Relaxed structures: amorphous Fe56Nb19P15Zr10

A learned potential made each cell by melting and quenching, and DFT then relaxed it at 0 K.

A cell of the glass, with its volume free (Fe56Nb19P15Zr10), relaxed in r2SCAN:
100
Lattice="11.223 0 0 0 11.223 0 0 0 11.223" pbc="T T T"
Nb 0.853 2.996 0.12
Fe 4.136 5.454 0.31
Nb 1.159 9.429 0.318
P 8.022 10.944 0.372
Fe 1.751 5.254 1.03
Zr 7.806 8.297 1.048
Fe 3.403 10.514 1.079
Nb 7.9 2.181 1.174
Fe 9.899 4.196 1.203
Zr 3.446 2.811 1.346
Fe 3.011 7.384 1.347
Fe 10.072 9.695 1.285
Fe 4.985 8.922 1.637
Zr 10.834 6.89 1.732
Fe 8.096 5.535 1.845
P 10.506 2.181 2.058
Fe 5.562 6.648 2.05
Fe 6.648 10.724 2.233
P 5.513 1.616 2.327
Nb 6.089 4.113 2.274
Zr 1.222 0.4 2.544
Fe 3.482 5.254 2.729
Fe 2.433 9.168 2.756
Nb 9.285 0.151 2.998
Nb 0.612 4.218 3.224
Fe 0.07 9.21 3.346
Fe 8.941 3.081 3.483
Fe 1.651 6.936 3.484
Fe 6.454 8.603 3.585
Fe 8.897 8.666 3.596
P 2.33 2.472 3.73
Fe 9.49 5.373 3.764
Fe 7.02 1.554 3.948
Zr 4.509 10.87 3.893
Fe 7.281 6.378 4.029
Nb 4.053 7.683 4.062
P 10.649 7.239 4.324
Fe 11.166 1.949 4.357
Fe 5.196 5.27 4.515
Nb 4.6 2.723 4.58
Fe 7.453 10.421 4.752
Fe 2.849 5.402 5.044
Fe 2.036 9.796 5.044
Fe 11.029 11.003 5.166
Fe 2.111 0.979 5.421
Nb 7.349 3.951 5.365
Fe 0.561 5.769 5.532
Fe 10.224 3.791 5.552
Fe 1.637 3.501 5.716
P 7.752 8.266 5.698
Zr 8.781 1.256 5.95
Fe 5.473 9.029 6.068
Fe 6.066 0.805 6.285
Nb 9.107 6.098 6.371
P 4.247 6.662 6.422
Fe 6.45 6.503 6.451
Zr 10.343 8.853 6.454
Fe 3.845 11.009 6.607
Fe 0.116 1.895 6.85
Nb 4.702 4.141 6.998
Nb 2.669 8.373 7.218
Fe 1.246 10.854 7.223
Fe 2.654 2.364 7.536
Fe 2.512 5.392 7.466
P 0.72 6.879 7.508
Nb 7.698 10.056 7.498
P 6.758 2.756 7.636
Fe 8.985 3.265 7.612
Nb 0.294 4.339 8.018
Fe 10.07 0.289 8.23
Fe 4.823 1.708 8.273
Fe 6.971 4.948 8.259
Fe 4.957 8.764 8.476
P 5.609 10.902 8.475
P 9.172 5.131 8.833
Fe 10.241 7.031 8.842
Fe 0.541 8.908 8.774
Zr 7.591 7.487 8.934
Nb 4.679 6.208 8.981
Fe 0.954 1.788 9.08
Nb 3.076 10.809 9.121
Nb 7.705 1.107 9.332
Fe 2.719 4.228 9.579
P 0.607 10.898 9.612
Fe 10.073 2.786 9.663
Fe 9.279 9.8 9.783
P 3.288 2.069 9.94
Nb 5.542 3.534 10.036
Zr 1.732 6.744 10.008
Fe 6.594 9.762 10.201
Fe 8.182 3.966 10.56
Fe 10.962 5.063 10.557
Fe 3.614 8.7 10.563
P 5.626 7.728 10.831
P 10.345 8.057 10.751
Fe 8.997 6.195 10.951
Zr 5.297 0.632 11.109
Fe 6.576 5.7 11.101
Fe 1.974 0.743 11.213
Nb 10.305 0.75 11.21

A cell of the glass, with its volume free (Fe56Nb19P15Zr10), relaxed in r2SCAN:
100
Lattice="11.2494 0 0 0 11.2494 0 0 0 11.2494" pbc="T T T"
Fe 1.86 0.221 0.123
Fe 0.55 4.713 0.174
Fe 0.788 7.083 0.294
Fe 3.513 9.618 0.379
Zr 2.921 2.812 0.526
Nb 6.109 10.504 0.526
Nb 7.391 5.05 0.646
Fe 9.687 6.345 0.569
Fe 8.322 2.621 0.697
Fe 7.844 7.852 0.841
P 8.553 9.916 0.807
Fe 10.669 10.857 1.034
Fe 4.804 5.143 1.243
Fe 2.955 7.444 1.259
Fe 9.924 4.213 1.654
Fe 2.466 5.155 1.802
Fe 10.211 8.496 1.777
Fe 3.689 0.319 1.916
Fe 8.054 0.6 1.909
Nb 5.739 2.412 2.053
Fe 1.179 0.849 2.278
Fe 0.872 3.383 2.327
P 6.189 7.199 2.267
Nb 1.422 9.273 2.515
Nb 0.297 6.232 2.672
Nb 10.094 1.826 2.759
P 5.888 11.233 2.91
Nb 4.468 9.127 2.967
Fe 2.906 2.309 3.219
Nb 7.935 3.479 3.288
Fe 6.137 5.198 3.314
Zr 8.627 6.372 3.288
Zr 7.72 9.315 3.308
Fe 4.107 4.222 3.588
Fe 10.424 10.729 3.634
Nb 3.008 6.738 3.905
Fe 2.546 0.086 4.092
Fe 10.426 4.029 4.205
Fe 10.22 8.423 4.207
Fe 1.866 4.299 4.326
Fe 4.723 1.297 4.443
Zr 7.582 0.902 4.617
Fe 0.923 1.939 4.564
Fe 6.081 7.401 4.61
P 2.579 9.195 4.775
Fe 5.979 3.354 4.966
P 0.503 5.814 5.135
Fe 0.931 7.916 5.373
Fe 10.097 1.413 5.545
Fe 7.287 5.468 5.613
Fe 4.737 5.545 5.691
Fe 8.186 7.822 5.708
Fe 9.1 10.236 5.704
Fe 4.257 8.074 5.784
Zr 3.382 3.071 6.208
Fe 0.196 3.871 6.329
Zr 0.701 10.575 6.309
Nb 8.456 3.276 6.368
Fe 9.723 5.938 6.374
Nb 3.724 10.716 6.424
P 10.285 8.43 6.535
Nb 5.937 1.655 6.947
P 1.192 1.869 6.902
Zr 6.512 9.749 6.859
Zr 2.349 6.401 7.062
P 8.253 0.746 7.309
Fe 6.061 4.202 7.366
P 3.737 8.602 7.848
Nb 5.723 6.993 7.953
P 10.036 4.174 8.116
Fe 8.618 7.858 8.095
Fe 9.508 10.143 8.127
P 4.057 4.902 8.15
Nb 10.424 1.722 8.264
Fe 7.993 5.311 8.284
P 4.214 0.645 8.478
Nb 0.492 8.427 8.535
Zr 1.415 3.805 8.885
Fe 6.407 0.297 9.13
Fe 2.033 1.256 9.054
Fe 7.586 2.922 9.064
Fe 2.539 10.206 9.177
Nb 4.721 2.877 9.392
Fe 4.979 9.622 9.446
Nb 10.257 6.241 9.463
P 1.453 6.284 9.546
Fe 0.146 10.91 9.625
Fe 5.83 5.204 9.847
Fe 7.377 9.181 9.775
Fe 3.006 7.905 9.898
P 7.614 6.878 9.996
Zr 8.747 0.524 10.298
Fe 9.603 3.81 10.356
Fe 9.889 8.878 10.436
Fe 3.41 5.464 10.505
Fe 4.161 0.56 10.734
P 6.443 1.787 10.938
Nb 0.016 2.068 11.158
Nb 5.323 7.59 11.197
Fe 1.066 9.299 11.159

A cell of the glass, with its volume free (Fe56Nb19P15Zr10), relaxed in r2SCAN:
100
Lattice="11.2402 0 0 0 11.2402 0 0 0 11.2402" pbc="T T T"
Nb 1.042 1.205 0.162
Zr 5.427 1 0.26
Fe 3.544 8.065 0.365
Nb 8.214 4.823 0.579
Fe 10.59 8.094 0.571
P 7.928 0.224 0.697
Fe 3.189 10.535 0.811
Nb 1.725 4.24 0.941
Nb 5.035 4.016 0.984
Fe 5.714 6.525 1.155
P 0.219 10.217 1.203
Fe 10.532 3.551 1.388
Zr 5.987 9.268 1.387
Fe 7.646 2.567 1.507
Fe 3.178 1.681 1.68
Fe 0.015 6.195 1.706
Fe 8.82 9.431 1.762
Fe 1.502 8.468 1.854
Nb 3.073 6.318 2.225
Fe 7.968 7.075 2.205
Zr 10.036 0.898 2.264
Fe 3.718 9.017 2.687
Fe 1.176 2.188 2.841
Fe 6.971 4.935 2.817
Fe 4.497 0.025 2.934
Fe 1.77 10.906 2.861
Fe 9.552 5.068 3.03
Fe 2.963 3.716 3.123
Nb 7.236 0.258 3.194
Nb 5.395 2.484 3.193
Fe 10.064 7.733 3.31
Fe 0.798 4.744 3.399
P 4.79 4.924 3.546
P 1.063 6.955 3.689
Fe 7.657 8.837 3.817
P 10.656 3.086 3.902
Nb 5.581 7.199 3.993
Nb 8.174 3.052 4.064
Fe 9.864 10.128 4.056
Fe 2.995 1.485 4.295
Fe 3.01 8.026 4.582
Fe 5.453 9.73 4.629
P 9.181 0.835 4.937
Nb 8.275 6.268 4.935
Fe 2.655 5.697 4.963
Fe 3.092 10.352 4.993
Fe 1.397 3.179 5.202
Zr 0.688 0.546 5.388
Fe 3.912 3.643 5.361
Nb 5.302 0.998 5.489
Fe 6.224 4.398 5.505
Zr 0.562 8.71 5.511
P 9.116 8.667 5.566
Fe 7.691 10.592 5.668
Nb 10.75 5.075 5.782
Fe 9.993 2.592 6.029
Fe 6.936 8.131 6.222
P 8.364 4.125 6.374
Fe 7.617 1.649 6.757
P 2.122 4.577 6.851
Zr 4.382 8.214 6.852
Fe 9.946 7.29 7.025
P 5.292 2.915 7.075
Fe 3.832 11.008 7.184
Fe 9.763 0.395 7.334
Nb 2.926 2.162 7.305
Fe 6.2 10.392 7.442
P 0.31 2.146 7.469
Fe 2.248 9.405 7.592
Zr 4.441 5.307 7.888
Zr 1.331 6.796 7.931
Nb 7.857 6.157 8.03
Nb 8.657 9.449 8.028
Fe 11.177 9.555 8.113
Fe 6.967 3.736 8.196
Fe 1.398 0.252 8.296
P 10.351 5.538 8.51
P 6.494 8.373 8.55
Fe 5.545 1.134 8.581
Nb 9.418 3.254 8.594
Fe 7.991 0.89 9.105
Zr 1.253 3.744 9.304
P 3.214 7.667 9.321
Fe 10.768 1.097 9.404
Fe 4.693 3.236 9.424
Fe 10.398 7.681 9.428
Nb 4.456 9.885 9.609
Fe 3.16 0.811 9.829
Fe 6.287 5.174 10.113
Fe 5.354 7.316 10.069
Fe 7.03 10.147 10.135
Nb 1.431 9.467 10.232
Fe 7.025 2.881 10.327
Fe 3.644 5.581 10.625
Nb 9.802 10.427 10.571
Zr 8.052 7.655 10.726
Fe 10.603 5.489 10.786
P 3.196 2.764 10.918
Fe 9.376 2.132 11.013
Fe 1.469 6.811 10.965
